Relaxed structures: Fm-3m SrS(100) on Pnma SrCaGe(100)

5 cells of SrS(100) on 2 of SrCaGe(100), with [031] along [001]; the film is strained by +3.4% and −4.3% in the plane and +0.4% along its normal. The learned potential PET-MAD placed the film on the substrate, for up to three pairs of terminations. DFT then relaxed up to 6 Å on each side of the interface, with the rest of the substrate held and the rest of the film rigid, and the same atoms of each slab alone.

The interface (24 Ca, 24 Ge, 30 S and 54 Sr atoms), relaxed in r2SCAN+rVV10:
132
Lattice="0 9.1155 0 -9.8453 0 0 0 0 56" pbc="T T F"
Sr -8.614 7.435 7.556
Sr -3.692 7.435 7.556
Ca -8.618 3.66 8.198
Ca -3.696 3.66 8.198
Ge -6.154 5.596 8.781
Ge -1.232 5.596 8.781
Ge -8.615 0.964 9.396
Ge -3.692 0.964 9.396
Ca -6.151 8.568 9.961
Ca -1.228 8.568 9.961
Sr -6.152 2.925 10.916
Sr -1.229 2.925 10.916
Sr -8.614 6.218 11.299
Sr -3.691 6.218 11.299
Ca -8.615 0.674 12.379
Ca -3.692 0.674 12.379
Ge -6.153 8.149 13.004
Ge -1.231 8.149 13.004
Ge -8.615 3.591 13.277
Ge -3.692 3.591 13.277
Ca -6.153 5.234 13.968
Ca -1.231 5.234 13.968
Sr -6.153 1.632 14.989
Sr -1.231 1.632 14.989
Sr -8.615 7.484 15.337
Sr -3.692 7.484 15.337
Ca -8.615 3.881 16.358
Ca -3.692 3.881 16.358
Ge -6.153 5.525 17.049
Ge -1.231 5.525 17.049
Ge -8.615 0.967 17.321
Ge -3.692 0.967 17.321
Ca -6.153 8.439 18.013
Ca -1.231 8.439 18.013
Sr -6.153 2.926 19.033
Sr -1.231 2.926 19.033
Sr -8.615 6.189 19.382
Sr -3.692 6.189 19.382
Ca -8.615 0.677 20.402
Ca -3.692 0.677 20.402
Ge -6.153 8.149 21.093
Ge -1.231 8.149 21.093
Ge -8.615 3.591 21.366
Ge -3.692 3.591 21.366
Ca -6.153 5.234 22.057
Ca -1.231 5.234 22.057
Sr -6.153 1.632 23.078
Sr -1.231 1.632 23.078
Sr -8.615 7.484 23.426
Sr -3.692 7.484 23.426
Ca -8.615 3.881 24.447
Ca -3.692 3.881 24.447
Ge -6.153 5.525 25.138
Ge -1.231 5.525 25.138
Ge -8.615 0.967 25.41
Ge -3.692 0.967 25.41
Ca -6.135 8.448 26.12
Ca -1.3 8.373 26.19
Sr -6.043 2.845 27.022
Sr -1.311 2.993 27.081
Sr -8.646 6.086 27.336
Sr -4.098 6.077 27.865
Ca -8.587 0.705 28.401
Ca -3.613 0.485 28.691
Ge -6.198 8.396 29.162
Ge -1.017 8.036 29.31
Ge -3.519 3.376 29.446
Ge -8.78 3.832 29.628
Ca -1.578 5.308 30.373
Sr -6.142 2.541 30.619
Ca -8.171 6.815 30.562
Sr -0.972 1.767 30.718
Sr -4.987 6.028 33.128
Sr -8.951 4.119 33.328
S -2.026 5.085 33.273
Sr -1.206 7.858 33.322
S -8.014 6.867 33.351
Sr -7.016 0.434 33.469
S -0.179 1.427 33.488
Sr -3.212 2.404 33.468
S -6.063 3.238 33.46
S -4.084 8.768 33.454
Sr -2.1 5.09 36.347
S -5.05 5.979 36.309
S -7.042 0.507 36.41
Sr -0.153 1.428 36.42
S -3.106 2.363 36.419
Sr -6.059 3.266 36.413
S -9.002 4.158 36.384
Sr -8.008 6.877 36.37
S -1.109 7.804 36.375
Sr -4.07 8.709 36.387
Sr -7.031 0.517 39.401
S -0.139 1.429 39.401
Sr -3.093 2.34 39.401
S -6.047 3.252 39.401
Sr -9 4.163 39.401
S -2.108 5.075 39.401
Sr -5.062 5.986 39.401
S -8.016 6.898 39.401
Sr -1.124 7.809 39.401
S -4.077 8.721 39.401
S -7.031 0.517 42.425
Sr -0.139 1.429 42.425
S -3.093 2.34 42.425
Sr -6.047 3.252 42.425
S -9 4.163 42.425
Sr -2.108 5.075 42.425
S -5.062 5.986 42.425
Sr -8.016 6.898 42.425
S -1.124 7.809 42.425
Sr -4.077 8.721 42.425
S -0.137 1.433 45.433
S -6.044 3.256 45.433
S -2.106 5.079 45.433
S -8.013 6.902 45.433
S -4.075 8.725 45.433
Sr -7.024 0.517 45.45
Sr -3.086 2.34 45.45
Sr -8.993 4.163 45.45
Sr -5.055 5.986 45.45
Sr -1.117 7.809 45.45
S -7.026 0.516 48.444
Sr -0.134 1.427 48.396
S -3.088 2.34 48.444
Sr -6.042 3.25 48.396
S -8.995 4.163 48.444
Sr -2.104 5.073 48.396
S -5.057 5.986 48.444
Sr -8.011 6.896 48.396
S -1.119 7.809 48.444
Sr -4.072 8.72 48.396

The strained slab of Fm-3m SrS(100) alone (30 S and 30 Sr atoms), relaxed in r2SCAN+rVV10:
60
Lattice="0 9.1155 0 -9.8453 0 0 0 0 28.8" pbc="T T F"
Sr -7.021 0.516 6.918
S -0.126 1.429 6.867
Sr -3.079 2.341 6.917
S -6.033 3.254 6.868
Sr -8.985 4.163 6.917
S -2.094 5.075 6.869
Sr -5.049 5.987 6.917
S -8.001 6.898 6.867
Sr -1.11 7.809 6.917
S -4.063 8.722 6.867
S -7.021 0.52 9.881
Sr -0.127 1.429 9.865
S -3.083 2.343 9.881
Sr -6.035 3.253 9.864
S -8.99 4.165 9.882
Sr -2.097 5.076 9.863
S -5.053 5.989 9.881
Sr -8.003 6.899 9.864
S -1.113 7.811 9.881
Sr -4.066 8.722 9.861
Sr -7.022 0.519 12.891
S -0.131 1.431 12.891
Sr -3.084 2.342 12.891
S -6.038 3.254 12.891
Sr -8.991 4.165 12.891
S -2.1 5.077 12.891
Sr -5.053 5.989 12.891
S -8.007 6.9 12.891
Sr -1.115 7.812 12.891
S -4.069 8.723 12.891
S -7.022 0.519 15.915
Sr -0.131 1.431 15.915
S -3.084 2.342 15.915
Sr -6.038 3.254 15.915
S -8.991 4.165 15.915
Sr -2.1 5.077 15.915
S -5.053 5.989 15.915
Sr -8.007 6.9 15.915
S -1.115 7.812 15.915
Sr -4.069 8.723 15.915
Sr -7.015 0.519 18.94
S -0.128 1.435 18.923
Sr -3.077 2.342 18.94
S -6.035 3.258 18.923
Sr -8.984 4.165 18.94
S -2.097 5.081 18.923
Sr -5.046 5.988 18.94
S -8.004 6.904 18.923
Sr -1.108 7.811 18.94
S -4.066 8.727 18.923
S -7.017 0.519 21.933
Sr -0.126 1.429 21.886
S -3.079 2.342 21.933
Sr -6.033 3.252 21.886
S -8.986 4.165 21.933
Sr -2.095 5.076 21.886
S -5.048 5.988 21.933
Sr -8.002 6.899 21.886
S -1.11 7.811 21.933
Sr -4.064 8.722 21.886
